Relaxed point defects in MoTe3Ga (P3)

Each is one defect in a periodic cell, named by the atoms that it adds and removes. Nearby atoms may have rearranged, and its site needn't be the most stable one. Unless it was free, the lattice is the bulk crystal's, which may come from another functional.

One interstitial Mo atom (Ga36Mo37Te108, charge -1, atomic moments summing to 0.8 μB), relaxed in r2SCAN+rVV10:
181
Lattice="10.6019 6.121 0 0 12.2421 0 0 0 39.6517" pbc="T T T"
Mo 3.324 3.722 0.003
Mo 1.566 6.799 -0.003
Mo 5.101 6.78 -0.002
Mo 8.628 6.784 -0.002
Mo 3.328 9.838 0.004
Mo 6.858 9.838 0.001
Mo 10.401 9.837 0.011
Mo 1.568 12.894 0.009
Mo 5.104 12.907 0.014
Mo 8.646 12.896 -0.001
Mo 10.386 15.962 0.001
Te 5.098 4.739 1.793
Te 1.563 4.765 1.8
Te 3.336 7.8 1.813
Te 6.862 7.799 1.809
Te 10.392 7.79 1.807
Te 1.555 10.849 1.808
Te 5.093 10.858 1.808
Te 8.629 10.856 1.803
Te 3.331 13.924 1.813
Te 6.885 13.931 1.801
Te 10.4 13.926 1.811
Te 8.626 16.99 1.812
Te 1.312 2.946 5.172
Te 5.313 12.892 5.168
Te 5.091 4.865 5.728
Te 1.603 6.987 5.747
Te 8.607 6.953 5.703
Te 5.136 8.962 5.716
Te 8.686 15.144 5.759
Te 8.628 11.004 5.857
Te 1.749 11.325 5.962
Ga 3.151 13.758 6.713
Ga 2.544 4.707 6.784
Ga 6.233 14.833 6.781
Ga 9.936 8.928 6.94
Ga 6.176 11.112 6.94
Ga 6.271 6.911 6.982
Ga 2.797 9.078 6.978
Ga 9.846 13.084 6.979
Ga 9.884 17.242 6.979
Mo 4.221 3.368 8.176
Ga 6.274 6.915 9.399
Ga 9.94 8.935 9.416
Ga 2.802 9.078 9.39
Ga 6.179 11.114 9.415
Ga 9.849 13.087 9.39
Ga 9.884 17.244 9.388
Ga 2.549 4.724 9.557
Ga 3.151 13.757 9.634
Ga 6.246 14.84 9.553
Te 1.756 11.335 10.385
Te 8.627 11.003 10.499
Te 5.091 4.857 10.627
Te 1.606 6.989 10.621
Te 8.686 15.148 10.605
Te 8.618 6.962 10.663
Te 5.141 8.971 10.655
Te 1.322 2.969 11.174
Te 5.331 12.909 11.175
Te 1.673 4.891 14.492
Te 5.21 4.882 14.508
Te 3.433 7.935 14.483
Te 6.968 7.931 14.49
Te 10.484 7.92 14.497
Te 1.667 10.986 14.492
Te 5.203 10.981 14.497
Te 8.741 10.995 14.498
Te 3.436 14.056 14.485
Te 6.98 14.065 14.491
Te 10.506 14.058 14.486
Te 8.736 17.116 14.484
Mo 3.438 3.856 16.289
Mo 1.671 6.922 16.297
Mo 5.198 6.923 16.298
Mo 8.729 6.905 16.302
Mo 3.435 9.969 16.297
Mo 6.974 9.969 16.296
Mo 10.513 9.97 16.286
Mo 1.666 13.032 16.286
Mo 5.21 13.031 16.281
Mo 8.742 13.039 16.293
Mo 6.977 16.098 16.3
Mo 10.5 16.095 16.294
Te 1.672 4.873 18.086
Te 5.202 4.876 18.09
Te 3.433 7.938 18.101
Te 6.968 7.936 18.098
Te 10.505 7.933 18.086
Te 1.669 10.998 18.088
Te 5.206 10.997 18.086
Te 8.745 10.994 18.086
Te 3.439 14.052 18.077
Te 6.969 14.052 18.087
Te 10.504 14.057 18.094
Te 8.739 17.112 18.102
Te 3.429 3.855 21.549
Te 1.652 6.909 21.549
Te 5.183 6.922 21.549
Te 8.721 6.91 21.549
Te 3.423 9.979 21.548
Te 6.963 9.977 21.549
Te 10.491 9.978 21.548
Te 1.65 13.044 21.549
Te 5.186 13.032 21.549
Te 8.716 13.043 21.55
Te 6.956 16.099 21.548
Te 10.497 16.098 21.549
Mo 6.955 7.935 23.348
Mo 3.422 14.056 23.349
Mo 10.489 14.056 23.348
Mo 1.658 4.867 23.352
Mo 5.195 4.882 23.351
Mo 3.41 7.941 23.351
Mo 10.479 7.941 23.352
Mo 1.662 11.004 23.351
Mo 5.191 10.99 23.352
Mo 8.73 11.004 23.351
Mo 6.943 14.062 23.353
Mo 8.725 17.11 23.352
Te 3.439 3.854 25.144
Te 1.648 6.904 25.15
Te 5.179 6.93 25.144
Te 6.972 9.974 25.144
Te 1.645 13.05 25.145
Te 8.713 13.05 25.145
Te 10.506 16.096 25.143
Te 8.716 6.904 25.15
Te 3.423 9.979 25.16
Te 10.492 9.978 25.161
Te 5.182 13.025 25.151
Te 6.957 16.1 25.16
Te 2.318 3.997 29.009
Te 5.873 6.031 29.003
Te 2.332 8.075 29.001
Te 9.4 8.075 29
Te 5.852 10.118 29.008
Te 2.339 12.152 29.003
Te 9.406 12.151 29.003
Te 5.866 14.196 29.001
Te 9.386 16.24 29.009
Ga 1.15 1.949 30.262
Ga 4.685 3.995 30.254
Ga 1.151 6.037 30.271
Ga 8.219 6.038 30.271
Ga 4.685 8.069 30.262
Ga 1.151 10.116 30.254
Ga 8.219 10.115 30.255
Ga 4.686 12.158 30.271
Ga 8.218 14.191 30.261
Ga 1.15 1.948 32.689
Ga 4.684 4.002 32.68
Ga 1.147 6.037 32.697
Ga 8.215 6.038 32.697
Ga 4.683 8.069 32.689
Ga 1.15 10.123 32.679
Ga 8.218 10.123 32.68
Ga 4.683 12.159 32.697
Ga 8.217 14.19 32.688
Te 2.335 3.989 33.943
Te 2.32 8.087 33.942
Te 9.388 8.086 33.943
Te 5.868 10.11 33.942
Te 5.854 14.209 33.944
Te 9.402 16.23 33.941
Te 5.861 6.037 33.958
Te 2.328 12.157 33.957
Te 9.395 12.158 33.958
Te 5.089 4.733 37.849
Te 6.864 7.806 37.843
Te 10.398 13.928 37.841
Te 1.555 4.751 37.861
Te 3.343 7.804 37.853
Te 10.413 7.799 37.864
Te 8.63 10.849 37.854
Te 1.557 10.855 37.856
Te 5.09 10.875 37.864
Te 3.333 13.922 37.858
Te 6.876 13.916 37.861
Te 8.624 16.993 37.85
Mo 6.868 15.967 39.647

One interstitial Te atom (Ga36Mo36Te109, charge +2), relaxed in r2SCAN+rVV10:
181
Lattice="10.6019 6.121 0 0 12.2421 0 0 0 39.6517" pbc="T T T"
Te 7.07 14.236 1.413
Te 1.695 11.189 1.546
Te 5.22 11.188 1.528
Te 3.473 2.018 1.556
Te 1.73 5.076 1.554
Te 5.243 5.081 1.587
Te 8.792 5.087 1.593
Te 3.484 8.137 1.586
Te 7.031 8.143 1.577
Te 10.58 8.129 1.581
Te 8.819 11.179 1.584
Te 10.568 14.249 1.58
Te 6.104 13.078 3.931
Te 1.225 2.075 5.815
Te 1.215 6.154 5.839
Te 4.769 8.161 5.839
Te 1.206 10.225 5.825
Te 8.293 10.218 5.822
Te 4.756 4.074 5.866
Te 8.278 6.156 5.87
Te 8.296 14.368 5.931
Te 4.778 12.201 6.318
Ga 2.394 4.112 7.112
Ga 5.917 6.123 7.136
Ga 2.406 8.197 7.105
Ga 9.472 8.2 7.106
Ga 9.465 12.254 7.108
Ga 6.055 10.028 7.23
Ga 2.2 12.273 7.172
Ga 9.502 16.418 7.167
Ga 5.984 14.435 7.296
Ga 2.393 4.093 9.542
Ga 2.415 8.189 9.537
Ga 9.48 8.183 9.54
Ga 9.459 12.26 9.544
Ga 5.923 6.134 9.573
Ga 5.982 10.157 9.644
Ga 2.381 12.26 9.601
Ga 9.482 16.37 9.602
Ga 5.972 14.363 9.701
Te 1.222 2.067 10.827
Te 1.222 6.154 10.775
Te 8.28 6.17 10.822
Te 1.238 10.2 10.836
Te 8.339 10.206 10.849
Te 4.766 12.248 10.786
Te 4.71 4.131 10.868
Te 4.745 8.15 10.856
Te 8.356 14.304 10.865
Te 3.529 2.048 14.592
Te 1.77 5.095 14.606
Te 5.306 5.125 14.614
Te 3.511 8.17 14.611
Te 7.062 8.171 14.593
Te 10.579 8.169 14.606
Te 1.77 11.244 14.61
Te 5.302 11.215 14.609
Te 8.837 11.246 14.612
Te 7.044 14.291 14.609
Te 10.598 14.29 14.594
Te 8.837 17.336 14.609
Mo 1.758 1.04 16.402
Mo 3.539 4.084 16.402
Mo 7.064 4.088 16.408
Mo 1.754 7.14 16.404
Mo 8.822 7.141 16.401
Mo 5.294 7.162 16.404
Mo 0.007 10.205 16.402
Mo 3.528 10.21 16.407
Mo 7.073 10.206 16.403
Mo 10.599 10.209 16.404
Mo 5.288 13.262 16.403
Mo 8.827 13.283 16.403
Te 3.527 2.048 18.201
Te 1.767 5.101 18.201
Te 5.298 5.117 18.2
Te 8.837 5.103 18.201
Te 3.519 8.169 18.201
Te 7.064 8.17 18.203
Te 10.587 8.169 18.199
Te 1.764 11.239 18.2
Te 5.301 11.222 18.202
Te 8.834 11.238 18.199
Te 7.053 14.289 18.201
Te 10.597 14.29 18.202
Te 1.739 1.037 21.577
Te 3.526 4.088 21.577
Te 7.05 4.089 21.574
Te 1.744 7.14 21.576
Te 8.812 7.14 21.576
Te 5.273 7.158 21.577
Te 3.516 10.21 21.574
Te 7.06 10.21 21.577
Te 10.584 10.21 21.574
Te 5.278 13.261 21.576
Te 8.807 13.278 21.577
Te 10.594 16.33 21.577
Mo 3.512 2.048 23.371
Mo 1.75 5.096 23.374
Mo 5.29 5.12 23.374
Mo 8.818 5.096 23.374
Mo 3.498 8.175 23.374
Mo 7.046 8.169 23.371
Mo 10.566 8.175 23.375
Mo 1.756 11.241 23.374
Mo 5.284 11.217 23.374
Mo 8.824 11.241 23.374
Mo 7.032 14.295 23.374
Mo 10.58 14.29 23.37
Te 1.736 1.046 25.166
Te 3.534 4.089 25.165
Te 7.048 4.089 25.183
Te 1.737 7.133 25.166
Te 8.805 7.133 25.166
Te 5.27 7.167 25.166
Te 0 10.21 25.164
Te 3.514 10.21 25.183
Te 7.068 10.21 25.164
Te 10.582 10.21 25.184
Te 5.271 13.254 25.166
Te 8.804 13.288 25.166
Te 2.349 4.077 28.919
Te 5.893 6.114 28.918
Te 2.358 8.165 28.921
Te 9.426 8.166 28.922
Te 5.88 10.201 28.919
Te 2.361 12.238 28.919
Te 9.427 12.237 28.919
Te 5.891 14.287 28.922
Te 9.414 16.319 28.918
Ga 1.177 2.036 30.168
Ga 4.709 4.08 30.166
Ga 1.179 6.117 30.164
Ga 8.247 6.118 30.164
Ga 4.712 8.156 30.164
Ga 1.175 10.203 30.16
Ga 8.242 10.202 30.163
Ga 4.713 12.24 30.169
Ga 8.243 14.277 30.168
Ga 1.177 2.033 32.591
Ga 4.709 4.078 32.59
Ga 1.178 6.115 32.588
Ga 8.247 6.115 32.588
Ga 4.709 8.155 32.588
Ga 1.175 10.204 32.583
Ga 8.242 10.202 32.587
Ga 4.713 12.238 32.594
Ga 8.241 14.276 32.592
Te 2.356 4.073 33.838
Te 5.893 6.123 33.835
Te 2.346 8.163 33.828
Te 9.415 8.162 33.832
Te 5.892 10.192 33.838
Te 2.358 12.242 33.84
Te 9.427 12.244 33.837
Te 5.882 14.281 33.841
Te 9.428 16.314 33.835
Te 3.478 2.022 37.567
Te 1.717 5.089 37.63
Te 5.248 5.085 37.613
Te 8.78 5.106 37.607
Te 3.51 8.123 37.608
Te 7.028 8.14 37.637
Te 10.57 8.131 37.614
Te 1.69 11.175 37.614
Te 5.241 11.192 37.61
Te 8.791 11.156 37.589
Te 7.053 14.264 37.645
Te 10.582 14.256 37.579
Mo 3.498 4.044 39.406
Mo 7.027 4.124 39.416
Mo 1.733 7.14 39.419
Mo 5.249 7.114 39.436
Mo 8.812 7.115 39.433
Mo 3.461 10.149 39.397
Mo 7.035 10.199 39.428
Mo 10.552 10.159 39.419
Mo 1.731 13.24 39.4
Mo 5.206 13.231 39.386
Mo 8.874 13.175 39.385
Mo 10.513 16.278 39.415

One interstitial Te atom (Ga36Mo36Te109, charge -2), relaxed in r2SCAN+rVV10:
181
Lattice="10.6019 6.121 0 0 12.2421 0 0 0 39.6517" pbc="T T T"
Mo 1.811 1.055 0.339
Mo 0.027 4.144 0.326
Mo 7.095 4.114 0.331
Mo 8.821 7.146 0.333
Mo 1.787 7.164 0.334
Mo 5.323 7.218 0.336
Mo 8.831 13.287 0.336
Mo 3.552 4.12 0.356
Mo 3.5 10.22 0.353
Mo 7.16 10.189 0.374
Mo 5.298 13.338 0.353
Mo 10.598 16.354 0.378
Te 1.795 5.126 2.137
Te 5.332 5.166 2.12
Te 0.009 8.176 2.146
Te 3.527 8.187 2.144
Te 10.601 8.198 2.102
Te 5.33 11.236 2.113
Te 7.07 14.325 2.141
Te 3.544 2.087 2.168
Te 8.844 5.119 2.151
Te 7.094 8.178 2.173
Te 1.777 11.279 2.155
Te 8.882 11.272 2.154
Te 1.191 2.034 5.85
Te 4.705 4.066 5.844
Te 4.703 12.255 5.843
Te 1.171 6.133 5.855
Te 8.24 6.132 5.866
Te 4.729 8.156 5.86
Te 1.17 10.188 5.852
Te 8.234 10.186 5.852
Te 8.262 14.277 5.854
Ga 2.353 4.086 7.098
Ga 5.883 6.105 7.106
Ga 2.365 8.162 7.103
Ga 9.436 8.164 7.106
Ga 5.882 10.213 7.102
Ga 2.353 12.231 7.099
Ga 9.419 12.23 7.103
Ga 5.899 14.281 7.099
Ga 9.421 16.325 7.105
Ga 2.355 4.084 9.52
Ga 5.886 6.11 9.525
Ga 2.368 8.159 9.522
Ga 9.434 8.161 9.525
Ga 5.888 10.205 9.521
Ga 2.35 12.23 9.519
Ga 9.42 12.233 9.524
Ga 5.902 14.284 9.52
Ga 9.42 16.325 9.525
Te 1.192 2.037 10.771
Te 4.706 4.07 10.774
Te 1.174 6.13 10.768
Te 8.241 6.13 10.77
Te 4.725 8.158 10.773
Te 1.172 10.186 10.77
Te 8.239 10.19 10.773
Te 4.706 12.251 10.763
Te 8.26 14.28 10.776
Te 0.002 8.16 14.439
Te 7.069 8.157 14.44
Te 3.536 14.28 14.445
Te 1.782 5.081 14.462
Te 5.314 5.119 14.466
Te 3.513 8.158 14.465
Te 10.58 8.156 14.469
Te 1.779 11.237 14.466
Te 5.313 11.2 14.465
Te 8.848 11.238 14.47
Te 7.047 14.281 14.468
Te 8.848 17.321 14.462
Mo 1.772 1.031 16.255
Mo 0.011 4.081 16.258
Mo 3.547 4.073 16.253
Mo 1.754 7.13 16.253
Mo 8.819 7.126 16.254
Mo 5.307 7.155 16.254
Mo 0.012 10.191 16.253
Mo 3.54 10.198 16.259
Mo 7.078 10.187 16.253
Mo 5.289 13.249 16.254
Mo 8.843 13.28 16.253
Mo 7.077 16.324 16.259
Te 8.841 11.228 18.049
Te 1.777 5.094 18.056
Te 5.306 5.108 18.054
Te 0.003 8.16 18.06
Te 3.526 8.158 18.055
Te 7.069 8.158 18.061
Te 10.594 8.157 18.05
Te 1.771 11.226 18.054
Te 5.309 11.211 18.055
Te 3.536 14.281 18.058
Te 7.062 14.28 18.053
Te 8.843 17.333 18.057
Te 1.757 1.021 21.425
Te 3.543 4.08 21.427
Te 7.065 4.079 21.419
Te 1.764 7.129 21.426
Te 5.29 7.147 21.424
Te 8.827 7.126 21.426
Te 0.01 10.198 21.423
Te 3.53 10.196 21.421
Te 7.075 10.197 21.427
Te 10.6 10.199 21.425
Te 5.293 13.247 21.427
Te 8.826 13.269 21.426
Mo 1.767 5.083 23.226
Mo 5.314 5.11 23.226
Mo 3.519 8.164 23.229
Mo 7.06 8.154 23.222
Mo 10.588 8.161 23.225
Mo 1.774 11.224 23.226
Mo 5.294 11.197 23.225
Mo 8.843 11.228 23.225
Mo 3.527 14.277 23.219
Mo 7.051 14.289 23.223
Mo 10.599 14.282 23.22
Mo 8.833 17.318 23.223
Te 1.754 1.032 25.018
Te 3.557 4.076 25.012
Te 1.755 7.118 25.017
Te 8.822 7.112 25.008
Te 5.287 7.156 25.023
Te 0.02 10.196 25.019
Te 3.53 10.196 25.042
Te 7.087 10.197 25.014
Te 10.599 10.196 25.034
Te 5.288 13.238 25.009
Te 8.821 13.28 25.011
Te 7.067 16.317 25.038
Te 9.406 8.154 28.631
Te 2.354 4.134 28.676
Te 5.893 6.108 28.738
Te 2.365 8.164 28.657
Te 5.874 10.184 28.701
Te 9.448 12.259 28.707
Te 5.887 14.302 28.698
Te 9.376 16.334 28.699
Te 2.341 12.234 28.756
Ga 1.138 2.099 29.898
Ga 1.143 10.156 29.933
Ga 8.273 10.19 29.91
Ga 4.732 12.242 29.945
Ga 4.691 4.076 29.972
Ga 8.254 6.142 29.979
Ga 1.192 6.151 29.974
Ga 4.685 8.154 29.967
Ga 8.235 14.284 29.967
Ga 1.102 2.155 32.316
Ga 8.287 10.184 32.325
Ga 4.705 4.064 32.399
Ga 8.253 6.133 32.413
Ga 1.192 6.156 32.406
Ga 4.715 8.136 32.392
Ga 1.101 10.113 32.354
Ga 4.76 12.221 32.364
Ga 8.221 14.288 32.393
Te 2.28 12.267 33.428
Te 5.965 10.163 33.589
Te 9.425 12.239 33.63
Te 2.339 4.096 33.661
Te 5.887 6.101 33.666
Te 2.362 8.183 33.694
Te 9.419 8.176 33.685
Te 5.883 14.28 33.664
Te 9.395 16.31 33.68
Te 3.978 11.789 35.828
Te 0.015 2.07 38.203
Te 3.549 2.099 38.181
Te 1.802 5.136 38.174
Te 8.858 5.117 38.179
Te 5.318 5.154 38.199
Te 0.006 8.198 38.203
Te 3.54 8.207 38.175
Te 7.094 8.191 38.166
Te 1.742 11.245 38.206
Te 8.86 11.256 38.173
Te 7.072 14.315 38.177
Te 5.325 11.247 38.307

One interstitial Te atom (Ga36Mo36Te109, charge +1, atomic moments summing to 0.7 μB), relaxed in r2SCAN+rVV10:
181
Lattice="10.6019 6.121 0 0 12.2421 0 0 0 39.6517" pbc="T T T"
Te 7.046 14.227 1.406
Te 3.465 2.003 1.533
Te 1.726 5.067 1.535
Te 1.702 11.176 1.518
Te 5.209 11.163 1.507
Te 5.24 5.075 1.57
Te 8.792 5.077 1.575
Te 3.483 8.129 1.559
Te 7.022 8.134 1.551
Te 10.57 8.12 1.563
Te 8.802 11.17 1.57
Te 10.566 14.242 1.563
Te 6.069 13.139 3.945
Te 1.222 2.081 5.834
Te 1.217 10.234 5.85
Te 8.294 10.237 5.833
Te 4.765 4.096 5.886
Te 1.227 6.164 5.865
Te 8.297 6.154 5.897
Te 4.779 8.164 5.856
Te 8.345 14.393 5.968
Te 4.775 12.229 6.333
Ga 2.4 4.115 7.128
Ga 2.418 8.207 7.126
Ga 9.466 8.212 7.121
Ga 9.475 12.265 7.137
Ga 5.933 6.133 7.16
Ga 6.054 10.047 7.231
Ga 2.205 12.283 7.194
Ga 9.53 16.424 7.23
Ga 6.014 14.447 7.295
Ga 2.404 4.097 9.556
Ga 5.925 6.129 9.595
Ga 2.416 8.195 9.557
Ga 9.475 8.199 9.555
Ga 5.981 10.171 9.646
Ga 2.387 12.263 9.62
Ga 9.462 12.271 9.57
Ga 5.991 14.372 9.703
Ga 9.51 16.389 9.656
Te 1.223 2.074 10.834
Te 1.228 6.154 10.793
Te 8.282 6.188 10.848
Te 4.778 12.265 10.794
Te 4.716 4.122 10.891
Te 4.753 8.16 10.863
Te 1.268 10.205 10.884
Te 8.332 10.221 10.866
Te 8.364 14.312 10.897
Te 3.528 2.046 14.597
Te 1.769 5.092 14.611
Te 5.305 5.124 14.619
Te 3.509 8.168 14.615
Te 7.061 8.168 14.598
Te 10.578 8.167 14.612
Te 1.768 11.246 14.619
Te 5.302 11.213 14.612
Te 8.836 11.246 14.617
Te 7.043 14.289 14.613
Te 10.598 14.288 14.599
Te 8.837 17.332 14.615
Mo 1.758 1.039 16.406
Mo 3.539 4.082 16.404
Mo 7.063 4.086 16.411
Mo 1.753 7.138 16.406
Mo 8.821 7.139 16.404
Mo 5.293 7.16 16.407
Mo 0.006 10.203 16.407
Mo 3.528 10.208 16.41
Mo 7.072 10.204 16.405
Mo 10.597 10.208 16.408
Mo 5.287 13.26 16.406
Mo 8.826 13.281 16.406
Te 3.528 2.047 18.206
Te 1.766 5.099 18.205
Te 5.297 5.115 18.205
Te 8.835 5.1 18.206
Te 3.518 8.167 18.206
Te 7.062 8.168 18.206
Te 10.586 8.167 18.204
Te 1.764 11.237 18.205
Te 5.3 11.221 18.206
Te 8.832 11.237 18.203
Te 7.052 14.287 18.205
Te 10.596 14.287 18.207
Te 1.74 1.036 21.578
Te 3.525 4.088 21.577
Te 7.049 4.089 21.575
Te 1.744 7.14 21.576
Te 8.812 7.14 21.576
Te 5.274 7.157 21.578
Te 3.515 10.21 21.576
Te 7.059 10.21 21.577
Te 10.583 10.21 21.576
Te 5.278 13.261 21.577
Te 8.808 13.278 21.578
Te 10.593 16.33 21.577
Mo 3.512 2.048 23.371
Mo 1.75 5.097 23.374
Mo 5.289 5.118 23.374
Mo 8.818 5.097 23.374
Mo 3.499 8.175 23.374
Mo 7.047 8.169 23.37
Mo 10.567 8.175 23.374
Mo 1.755 11.239 23.374
Mo 5.284 11.218 23.374
Mo 8.823 11.239 23.374
Mo 7.033 14.296 23.374
Mo 10.58 14.29 23.37
Te 1.735 1.046 25.165
Te 3.534 4.089 25.165
Te 7.048 4.09 25.183
Te 1.736 7.133 25.165
Te 8.804 7.133 25.165
Te 5.269 7.167 25.165
Te 0 10.21 25.165
Te 3.513 10.211 25.183
Te 7.068 10.21 25.165
Te 10.582 10.211 25.183
Te 5.27 13.254 25.165
Te 8.803 13.288 25.165
Te 2.343 4.078 28.915
Te 5.894 6.112 28.91
Te 2.358 8.17 28.914
Te 9.428 8.17 28.914
Te 5.876 10.2 28.914
Te 2.362 12.235 28.912
Te 9.429 12.235 28.909
Te 5.892 14.292 28.916
Te 9.409 16.32 28.914
Ga 1.177 2.033 30.162
Ga 4.706 4.082 30.161
Ga 1.179 6.121 30.159
Ga 8.246 6.121 30.159
Ga 4.71 8.153 30.158
Ga 1.171 10.205 30.156
Ga 8.24 10.204 30.155
Ga 4.714 12.243 30.163
Ga 8.244 14.274 30.162
Ga 1.173 2.033 32.583
Ga 4.709 4.079 32.582
Ga 1.179 6.115 32.579
Ga 8.247 6.115 32.58
Ga 4.706 8.155 32.578
Ga 1.173 10.206 32.576
Ga 8.243 10.204 32.575
Ga 4.714 12.239 32.584
Ga 8.238 14.277 32.583
Te 2.357 4.071 33.833
Te 5.892 6.126 33.83
Te 2.342 8.164 33.825
Te 9.41 8.163 33.827
Te 5.893 10.19 33.828
Te 2.36 12.245 33.834
Te 9.427 12.247 33.83
Te 5.879 14.282 33.84
Te 9.427 16.312 33.832
Te 3.472 2.012 37.553
Te 1.712 5.076 37.618
Te 5.245 5.068 37.593
Te 8.775 5.094 37.589
Te 3.506 8.105 37.581
Te 7.025 8.128 37.614
Te 10.562 8.127 37.597
Te 1.683 11.168 37.596
Te 5.239 11.182 37.58
Te 8.787 11.153 37.576
Te 10.571 14.242 37.565
Te 7.046 14.252 37.634
Mo 1.721 0.994 39.381
Mo 3.497 4.034 39.39
Mo 7.019 4.113 39.402
Mo 1.729 7.131 39.399
Mo 5.245 7.101 39.411
Mo 8.806 7.105 39.413
Mo 3.468 10.134 39.367
Mo 7.025 10.186 39.402
Mo 10.542 10.151 39.406
Mo 5.197 13.211 39.369
Mo 8.861 13.169 39.38
Mo 10.51 16.267 39.396

One interstitial Te atom (Ga36Mo36Te109, charge -1, atomic moments summing to 0.7 μB), relaxed in r2SCAN+rVV10:
181
Lattice="10.6019 6.121 0 0 12.2421 0 0 0 39.6517" pbc="T T T"
Mo 1.793 1.058 0.343
Mo 0.011 4.143 0.324
Mo 7.079 4.113 0.333
Mo 1.774 7.165 0.337
Mo 5.307 7.219 0.333
Mo 8.809 7.15 0.332
Mo 8.814 13.288 0.335
Mo 3.534 4.125 0.356
Mo 3.471 10.216 0.356
Mo 7.147 10.194 0.357
Mo 5.282 13.354 0.352
Mo 10.582 16.357 0.383
Te 1.776 5.127 2.138
Te 5.315 5.17 2.12
Te 3.513 8.186 2.146
Te 10.584 8.201 2.105
Te 5.315 11.239 2.098
Te 8.864 11.271 2.147
Te 7.057 14.327 2.142
Te 10.596 14.297 2.148
Te 3.529 2.093 2.171
Te 8.826 5.124 2.151
Te 7.079 8.186 2.164
Te 1.758 11.282 2.16
Te 1.19 2.033 5.847
Te 4.703 4.066 5.846
Te 4.707 12.25 5.841
Te 1.169 6.133 5.856
Te 8.239 6.132 5.865
Te 4.729 8.154 5.855
Te 1.167 10.182 5.851
Te 8.237 10.185 5.851
Te 8.264 14.275 5.854
Ga 2.351 4.085 7.094
Ga 5.883 6.106 7.103
Ga 2.367 8.161 7.1
Ga 9.436 8.163 7.103
Ga 5.884 10.209 7.097
Ga 2.353 12.228 7.091
Ga 9.418 12.228 7.102
Ga 5.899 14.28 7.092
Ga 9.419 16.326 7.103
Ga 2.352 4.084 9.512
Ga 5.883 6.107 9.52
Ga 2.367 8.159 9.517
Ga 9.436 8.161 9.52
Ga 5.883 10.208 9.514
Ga 2.351 12.23 9.509
Ga 9.418 12.231 9.518
Ga 5.9 14.28 9.511
Ga 9.418 16.326 9.519
Te 1.195 2.034 10.763
Te 4.703 4.062 10.763
Te 1.172 6.128 10.761
Te 8.238 6.131 10.762
Te 4.727 8.158 10.763
Te 1.171 10.187 10.761
Te 8.236 10.187 10.763
Te 4.703 12.253 10.76
Te 8.258 14.277 10.765
Te 0.001 8.159 14.441
Te 7.068 8.158 14.441
Te 3.535 14.28 14.443
Te 1.78 5.08 14.462
Te 5.313 5.118 14.462
Te 3.512 8.158 14.462
Te 10.581 8.158 14.464
Te 1.778 11.238 14.463
Te 5.312 11.2 14.463
Te 8.846 11.238 14.465
Te 7.047 14.28 14.463
Te 8.847 17.321 14.462
Mo 1.768 1.03 16.252
Mo 0.005 4.079 16.255
Mo 3.549 4.073 16.251
Mo 1.757 7.129 16.251
Mo 8.823 7.128 16.251
Mo 5.301 7.153 16.252
Mo 0.014 10.192 16.251
Mo 3.536 10.198 16.256
Mo 7.081 10.191 16.251
Mo 5.291 13.25 16.251
Mo 8.836 13.276 16.251
Mo 7.071 16.321 16.256
Te 10.594 8.158 18.049
Te 8.84 11.228 18.048
Te 7.06 14.279 18.05
Te 1.776 5.091 18.051
Te 5.306 5.107 18.051
Te 0.001 8.159 18.055
Te 3.526 8.158 18.051
Te 7.069 8.158 18.055
Te 1.771 11.227 18.051
Te 5.308 11.211 18.05
Te 3.535 14.28 18.053
Te 8.842 17.332 18.052
Te 1.757 1.023 21.427
Te 3.542 4.079 21.428
Te 7.065 4.079 21.422
Te 1.762 7.128 21.427
Te 5.29 7.146 21.426
Te 8.828 7.127 21.427
Te 0.009 10.198 21.425
Te 3.53 10.197 21.424
Te 7.075 10.198 21.427
Te 10.6 10.198 21.426
Te 5.293 13.248 21.427
Te 8.825 13.269 21.426
Mo 1.767 5.083 23.226
Mo 5.31 5.108 23.226
Mo 3.517 8.162 23.227
Mo 7.062 8.155 23.221
Mo 10.586 8.161 23.226
Mo 1.773 11.226 23.226
Mo 5.298 11.201 23.225
Mo 8.843 11.228 23.223
Mo 3.529 14.277 23.221
Mo 7.049 14.286 23.223
Mo 10.599 14.28 23.22
Mo 8.834 17.322 23.224
Te 1.754 1.032 25.019
Te 3.554 4.076 25.015
Te 1.754 7.118 25.017
Te 8.821 7.115 25.012
Te 5.287 7.155 25.02
Te 0.019 10.197 25.018
Te 3.53 10.196 25.039
Te 7.088 10.197 25.013
Te 10.599 10.196 25.035
Te 5.287 13.238 25.013
Te 8.82 13.278 25.011
Te 7.066 16.317 25.037
Te 2.362 4.117 28.698
Te 5.905 6.108 28.739
Te 9.432 8.15 28.657
Te 2.374 8.166 28.683
Te 5.901 10.174 28.7
Te 9.463 12.264 28.706
Te 5.908 14.312 28.692
Te 9.399 16.338 28.713
Te 2.368 12.23 28.766
Ga 1.165 2.077 29.922
Ga 8.296 10.197 29.913
Ga 4.771 12.242 29.93
Ga 4.708 4.076 29.98
Ga 1.201 6.144 29.984
Ga 8.26 6.14 29.987
Ga 4.704 8.153 29.974
Ga 1.161 10.166 29.953
Ga 8.25 14.286 29.972
Ga 1.125 2.162 32.34
Ga 8.303 10.187 32.327
Ga 4.805 12.226 32.345
Ga 4.719 4.064 32.407
Ga 8.264 6.133 32.417
Ga 1.201 6.154 32.415
Ga 4.724 8.135 32.397
Ga 1.124 10.106 32.374
Ga 8.238 14.29 32.398
Te 2.328 12.263 33.414
Te 5.982 10.161 33.584
Te 9.434 12.24 33.636
Te 2.357 4.099 33.679
Te 5.9 6.104 33.671
Te 2.378 8.176 33.709
Te 9.438 8.173 33.687
Te 5.9 14.278 33.67
Te 9.414 16.316 33.685
Te 3.975 11.763 35.836
Te 0.002 2.07 38.201
Te 3.53 2.107 38.185
Te 1.786 5.14 38.175
Te 8.842 5.117 38.183
Te 5.302 5.154 38.2
Te 3.523 8.208 38.176
Te 7.08 8.188 38.163
Te 1.717 11.248 38.214
Te 8.85 11.262 38.165
Te 7.059 14.32 38.176
Te 10.594 14.321 38.207
Te 5.296 11.255 38.315
